Relaxed surfaces of ZnBiReO7 (P-3)

Miller indices refer to the conventional cell with roughly a = 5.5 Å, c = 11.1 Å. A slab's termination, or an adsorbate's site, needn't be the most stable one. Unless it was free, the lattice is the bulk crystal's, which may come from another functional.

A (0001) slab (2 Bi, 14 O, 2 Re and 2 Zn atoms), relaxed in r2SCAN+rVV10:
20
Lattice="5.396 0 0 -2.698 4.6731 0 0 0 26.0466" pbc="T T F"
O 2.698 1.558 7.299
Re 2.698 1.558 8.989
O 1.643 0.287 9.55
O 4.326 1.279 9.55
O 2.125 3.107 9.55
Zn 0 0 10.773
O 3.547 0.016 11.887
O 0.939 1.593 11.887
O 3.608 3.064 11.887
Bi 0 3.115 12.971
Bi 2.698 1.558 13.076
O -0.91 1.609 14.16
O 1.759 3.08 14.16
O -0.849 4.657 14.16
Zn 0 0 15.274
O 0.573 1.566 16.497
O -1.628 3.394 16.497
O 1.055 4.386 16.497
Re 0 3.115 17.058
O 0 3.115 18.748

A (0001) slab (4 Bi, 28 O, 4 Re and 4 Zn atoms), relaxed in r2SCAN+rVV10 with the first 22 atoms held:
40
Lattice="5.396 0 0 -2.698 4.6731 0 0 0 37.3761" pbc="T T F"
Bi 0 3.115 12.983
Bi 2.698 1.558 13.064
O -0.916 1.607 14.16
O 1.765 3.076 14.16
O -0.848 4.663 14.16
Zn 0 0 15.265
O 0.523 1.562 16.504
O -1.606 3.439 16.504
O 1.084 4.345 16.504
Re 0 3.115 17.083
O 2.698 1.558 18.589
O 0 3.115 18.787
Re 2.698 1.558 20.293
O 1.614 0.328 20.872
O 4.304 1.234 20.872
O 2.175 3.111 20.872
Zn 0 0 22.111
O 3.546 0.01 23.216
O 0.933 1.597 23.216
O 3.614 3.067 23.216
Bi 0 3.115 24.312
Bi 2.698 1.558 24.393
O 2.698 1.558 7.298
Re 2.698 1.558 8.989
O 1.643 0.288 9.551
O 4.325 1.278 9.551
O 2.126 3.106 9.551
Zn 0 0 10.774
O 3.547 0.011 11.887
O 0.934 1.596 11.887
O 3.613 3.066 11.887
O -0.915 1.607 25.489
O 1.764 3.077 25.489
O -0.849 4.662 25.489
Zn 0 0 26.602
O 0.572 1.567 27.826
O -1.627 3.395 27.826
O 1.055 4.385 27.826
Re 0 3.115 28.388
O 0 3.115 30.078
